Relaxed structures: Fm-3m LaTe(100) on P-4m2 InGaAs2(100) [zincblende (110)]

6 cells of LaTe(100) on 5 of InGaAs2(100), with [01-3] along [02-1]; the film is strained by +0.9% and −3.4% in the plane and +0.5% along its normal. The learned potential PET-MAD placed the film on the substrate, for up to three pairs of terminations. DFT then relaxed up to 6 Å on each side of the interface, with the rest of the substrate held and the rest of the film rigid, and the same atoms of each slab alone.

The interface (60 As, 30 Ga, 30 In, 24 La and 24 Te atoms), relaxed in r2SCAN+rVV10:
168
Lattice="-8.2574 5.929 0 -4.1287 -11.8581 0 0 0 50.4" pbc="T T F"
As -4.133 -10.386 7.13
As -8.261 -4.457 7.13
As -4.133 -4.457 7.13
As -8.261 1.472 7.13
As -4.133 1.472 7.13
Ga -6.197 -9.287 7.899
Ga -10.325 -3.358 7.899
Ga -6.197 -3.358 7.899
Ga -2.068 -3.358 7.899
Ga -6.197 2.571 7.899
In -4.128 -11.829 9.365
In -8.256 -5.9 9.365
In -4.128 -5.9 9.365
In -8.256 0.029 9.365
In -4.128 0.029 9.365
As -6.194 -7.513 9.56
As -10.323 -1.583 9.56
As -6.194 -1.583 9.56
As -2.065 -1.583 9.56
As -6.194 4.346 9.56
As -4.127 -10.293 11.536
As -8.255 -4.364 11.536
As -4.127 -4.364 11.536
As -8.255 1.565 11.536
As -4.127 1.565 11.536
Ga -6.191 -8.914 11.601
Ga -10.32 -2.985 11.601
Ga -6.191 -2.985 11.601
Ga -2.063 -2.985 11.601
Ga -6.191 2.944 11.601
As -6.193 -7.531 13.637
In -8.257 -5.929 13.637
In -4.129 -5.929 13.637
As -10.322 -1.602 13.637
As -6.193 -1.602 13.637
As -2.064 -1.602 13.637
In -8.257 0 13.637
In -4.129 0 13.637
In 0 0 13.637
As -6.193 4.327 13.637
As -4.129 -10.256 15.701
Ga -6.193 -8.893 15.701
As -8.257 -4.327 15.701
As -4.129 -4.327 15.701
Ga -10.322 -2.964 15.701
Ga -6.193 -2.965 15.701
Ga -2.064 -2.965 15.701
As -8.257 1.602 15.701
As -4.129 1.602 15.701
Ga -6.193 2.965 15.701
As -6.193 -7.531 17.766
In -8.257 -5.929 17.766
In -4.129 -5.929 17.766
As -10.322 -1.602 17.766
As -6.193 -1.602 17.766
As -2.064 -1.602 17.766
In -8.257 0 17.766
In -4.129 0 17.766
In 0 0 17.766
As -6.193 4.327 17.766
As -4.129 -10.256 19.83
Ga -6.193 -8.893 19.83
As -8.257 -4.327 19.83
As -4.129 -4.327 19.83
Ga -10.322 -2.964 19.83
Ga -6.193 -2.965 19.83
Ga -2.064 -2.965 19.83
As -8.257 1.602 19.83
As -4.129 1.602 19.83
Ga -6.193 2.965 19.83
As -6.193 -7.531 21.894
In -8.257 -5.929 21.894
In -4.129 -5.929 21.894
As -10.322 -1.602 21.894
As -6.193 -1.602 21.894
As -2.064 -1.602 21.894
In -8.257 0 21.894
In -4.129 0 21.894
In 0 0 21.894
As -6.193 4.327 21.894
As -4.129 -10.256 23.959
Ga -6.193 -8.893 23.959
As -8.257 -4.327 23.959
As -4.129 -4.327 23.959
Ga -10.322 -2.964 23.959
Ga -6.193 -2.965 23.959
Ga -2.064 -2.965 23.959
As -8.257 1.602 23.959
As -4.129 1.602 23.959
Ga -6.193 2.965 23.959
As -6.197 -7.496 26.014
In -8.273 -5.954 25.991
As -2.085 -1.604 25.997
As -10.348 -1.52 25.983
As -6.179 -1.542 25.965
In -4.121 0.038 26.041
In -0.025 -0.003 26.027
As -6.224 4.321 26.033
In -4.175 -5.852 26.1
In -8.248 0.036 26.054
As -8.203 -4.231 27.946
Ga -10.335 -3.011 27.916
As -4.221 -10.15 27.996
Ga -2.122 -2.972 28.039
Ga -6.137 -2.851 28.026
Ga -6.312 -8.779 28.116
As -4.166 1.646 28.082
As -8.275 1.636 28.161
Ga -6.191 3.08 28.186
As -4.182 -4.339 28.282
In -8.406 -0.255 29.953
As -10.36 -7.289 30.144
As -1.956 -1.706 30.08
As -6.018 -1.361 30.143
In -4.262 -11.472 30.221
In -8.294 -5.502 30.193
As -10.302 -2.041 30.181
In -3.798 0.364 30.347
As -6.423 -7.845 30.416
In -4.205 -6.381 30.511
La -4.054 -3.353 31.314
La -8.023 3.99 32.364
La -5.933 -9.939 32.692
La -5.789 -0.179 32.97
La -7.81 -6.236 33.114
La -9.931 -2.127 33.065
Te -8.921 0.931 33.117
Te -10.964 -5.074 33.525
Te -6.824 -3.169 33.505
Te -4.972 2.797 33.518
Te -4.71 -7.041 33.622
Te -2.762 -1.164 33.579
Te -5.876 -9.951 36.59
Te -7.924 -6.016 36.623
Te -9.956 -2.044 36.58
Te -5.89 -0.078 36.555
La -8.972 0.942 36.599
Te -7.938 3.888 36.615
La -4.808 -6.991 36.717
La -11.038 -5.008 36.689
Te -3.783 -4.025 36.68
La -6.859 -3.062 36.68
La -2.781 -1.057 36.699
La -4.849 2.879 36.688
Te -4.831 -6.985 39.849
Te -11.024 -5.009 39.849
Te -6.895 -3.033 39.849
Te -2.766 -1.056 39.849
Te -8.959 0.92 39.849
Te -4.831 2.896 39.849
La -5.861 -9.952 40.023
La -7.925 -5.999 40.023
La -3.796 -4.023 40.023
La -9.989 -2.046 40.023
La -5.861 -0.07 40.023
La -7.925 3.883 40.023
La -4.827 -6.981 42.935
La -11.02 -5.005 42.935
La -6.891 -3.029 42.935
La -2.763 -1.052 42.935
La -8.956 0.924 42.935
La -4.827 2.901 42.935
Te -5.859 -9.946 43.373
Te -7.924 -5.994 43.373
Te -3.795 -4.017 43.373
Te -9.988 -2.041 43.373
Te -5.859 -0.065 43.373
Te -7.924 3.888 43.373

The strained slab of Fm-3m LaTe(100) alone (24 La and 24 Te atoms), relaxed in r2SCAN+rVV10:
48
Lattice="-8.2574 5.929 0 -4.1287 -11.8581 0 0 0 24" pbc="T T F"
Te -4.9 -6.842 6.868
Te -11.093 -4.865 6.868
Te -6.964 -2.889 6.868
Te -2.835 -0.913 6.868
Te -9.028 1.064 6.868
Te -4.9 3.04 6.868
La -5.932 -9.806 7.35
La -7.996 -5.854 7.35
La -3.868 -3.877 7.35
La -10.06 -1.901 7.35
La -5.932 0.075 7.35
La -7.996 4.028 7.35
La -4.9 -6.843 10.192
La -11.093 -4.866 10.192
La -6.964 -2.89 10.192
La -2.835 -0.914 10.192
La -9.028 1.063 10.192
La -4.9 3.039 10.192
Te -5.932 -9.807 10.495
Te -7.996 -5.855 10.495
Te -3.867 -3.879 10.495
Te -10.06 -1.902 10.495
Te -5.932 0.074 10.495
Te -7.996 4.027 10.495
Te -4.903 -6.841 13.54
Te -11.096 -4.865 13.54
Te -6.967 -2.889 13.54
Te -2.839 -0.912 13.54
Te -9.032 1.064 13.54
Te -4.903 3.04 13.54
La -5.933 -9.808 13.714
La -7.997 -5.855 13.714
La -3.869 -3.879 13.714
La -10.062 -1.902 13.714
La -5.933 0.074 13.714
La -7.997 4.027 13.714
La -4.899 -6.837 16.626
La -11.092 -4.861 16.626
La -6.964 -2.885 16.626
La -2.835 -0.908 16.626
La -9.028 1.068 16.626
La -4.899 3.045 16.626
Te -5.932 -9.802 17.064
Te -7.996 -5.85 17.064
Te -3.867 -3.873 17.064
Te -10.06 -1.897 17.064
Te -5.932 0.079 17.064
Te -7.996 4.032 17.064

The interface (60 As, 30 Ga, 30 In, 24 La and 24 Te atoms), relaxed in r2SCAN+rVV10:
168
Lattice="-8.2574 5.929 0 -4.1287 -11.8581 0 0 0 50.4" pbc="T T F"
As -6.199 -7.756 7.155
As -10.328 -1.828 7.155
As -6.199 -1.828 7.155
As -2.07 -1.828 7.155
As -6.199 4.101 7.155
In -8.263 -6.349 7.794
In -4.135 -6.349 7.794
In -8.263 -0.42 7.794
In -4.135 -0.42 7.794
In -8.263 5.509 7.794
As -4.128 -10.253 9.402
Ga -6.192 -8.88 9.355
As -8.257 -4.324 9.402
As -4.128 -4.324 9.402
Ga -10.32 -2.951 9.355
Ga -6.192 -2.951 9.355
Ga -2.063 -2.951 9.355
As -8.257 1.605 9.402
As -4.128 1.605 9.402
Ga -6.192 2.978 9.355
As -6.192 -7.551 11.471
In -8.256 -5.935 11.494
In -4.128 -5.935 11.494
As -10.321 -1.622 11.471
As -6.192 -1.622 11.471
As -2.064 -1.622 11.471
In -8.256 -0.006 11.494
In -4.128 -0.006 11.494
As -6.192 4.307 11.471
In -8.256 5.923 11.494
As -4.129 -10.256 13.543
Ga -6.193 -8.893 13.543
As -8.257 -4.327 13.543
As -4.129 -4.327 13.543
Ga -10.322 -2.964 13.543
Ga -6.193 -2.965 13.543
Ga -2.064 -2.965 13.543
As -8.257 1.602 13.543
As -4.129 1.602 13.543
Ga -6.193 2.965 13.543
As -6.193 -7.531 15.608
In -8.257 -5.929 15.608
In -4.129 -5.929 15.608
As -10.322 -1.602 15.608
As -6.193 -1.602 15.608
As -2.064 -1.602 15.608
In -8.257 0 15.608
In -4.129 0 15.608
In 0 0 15.608
As -6.193 4.327 15.608
As -4.129 -10.256 17.672
Ga -6.193 -8.893 17.672
As -8.257 -4.327 17.672
As -4.129 -4.327 17.672
Ga -10.322 -2.964 17.672
Ga -6.193 -2.965 17.672
Ga -2.064 -2.965 17.672
As -8.257 1.602 17.672
As -4.129 1.602 17.672
Ga -6.193 2.965 17.672
As -6.193 -7.531 19.736
In -8.257 -5.929 19.736
In -4.129 -5.929 19.736
As -10.322 -1.602 19.736
As -6.193 -1.602 19.736
As -2.064 -1.602 19.736
In -8.257 0 19.736
In -4.129 0 19.736
In 0 0 19.736
As -6.193 4.327 19.736
As -4.129 -10.256 21.801
Ga -6.193 -8.893 21.801
As -8.257 -4.327 21.801
As -4.129 -4.327 21.801
Ga -10.322 -2.964 21.801
Ga -6.193 -2.965 21.801
Ga -2.064 -2.965 21.801
As -8.257 1.602 21.801
As -4.129 1.602 21.801
Ga -6.193 2.965 21.801
As -6.193 -7.531 23.865
In -8.257 -5.929 23.865
In -4.129 -5.929 23.865
As -10.322 -1.602 23.865
As -6.193 -1.602 23.865
As -2.064 -1.602 23.865
In -8.257 0 23.865
In -4.129 0 23.865
In 0 0 23.865
As -6.193 4.327 23.865
Ga -6.25 -8.882 25.918
As -4.118 -4.338 25.942
Ga -10.31 -3.021 25.852
Ga -6.176 -2.979 25.897
Ga -2.04 -2.971 25.948
Ga -6.202 2.975 25.919
As -4.166 -10.253 25.95
As -8.239 -4.346 25.964
As -8.235 1.573 25.973
As -4.154 1.58 25.964
As -10.294 -1.505 27.781
As -6.187 4.388 27.941
As -6.29 -7.563 27.983
In -4.206 -5.992 27.971
As -6.136 -1.721 28.001
In -4.141 -0.022 28.044
In -0.037 0.021 28.046
In -8.264 -5.846 28.127
As -2.075 -1.647 28.056
In -8.137 -0.013 28.084
Ga -10.386 -3.17 29.474
As -8.136 1.6 30.135
Ga -6.203 3.263 30.124
As -4.24 -10.117 30.152
Ga -6.473 -8.707 30.209
Ga -2.07 -2.997 30.17
Ga -5.756 -2.865 30.183
As -4.006 -4.807 30.251
As -4.098 1.345 30.306
As -8.463 -4.294 30.372
La -4.934 -6.921 32.242
La -3.126 -0.867 32.302
La -10.883 -5.092 32.413
La -9.402 1.186 32.658
La -7.164 -3.02 32.846
La -4.822 2.824 32.769
Te -10.241 -1.956 33.29
Te -6.22 -0.01 33.385
Te -8.128 4.027 33.356
Te -5.827 -9.98 33.453
Te -7.872 -6.104 33.475
Te -4.124 -3.815 33.538
Te -5.003 -6.934 36.538
Te -11.172 -4.96 36.489
Te -7.112 -2.983 36.487
Te -2.963 -0.995 36.529
Te -9.167 0.985 36.461
Te -5.008 2.93 36.466
La -6.017 -9.907 36.588
La -8.091 -5.969 36.629
La -4.005 -3.957 36.644
La -10.196 -1.982 36.578
La -6.066 -0.022 36.577
La -8.115 3.949 36.558
Te -6.046 -9.895 39.757
Te -8.111 -5.943 39.757
Te -3.982 -3.966 39.757
Te -10.175 -1.99 39.757
Te -6.046 -0.013 39.757
Te -8.111 3.939 39.757
La -5.012 -6.932 39.931
La -11.205 -4.956 39.931
La -7.076 -2.98 39.931
La -2.948 -1.003 39.931
La -9.141 0.973 39.931
La -5.012 2.949 39.931
La -6.043 -9.891 42.843
La -8.107 -5.938 42.843
La -3.978 -3.962 42.843
La -10.171 -1.986 42.843
La -6.043 -0.009 42.843
La -8.107 3.943 42.843
Te -5.011 -6.927 43.281
Te -11.204 -4.951 43.281
Te -7.075 -2.975 43.281
Te -2.946 -0.998 43.281
Te -9.139 0.978 43.281
Te -5.011 2.955 43.281
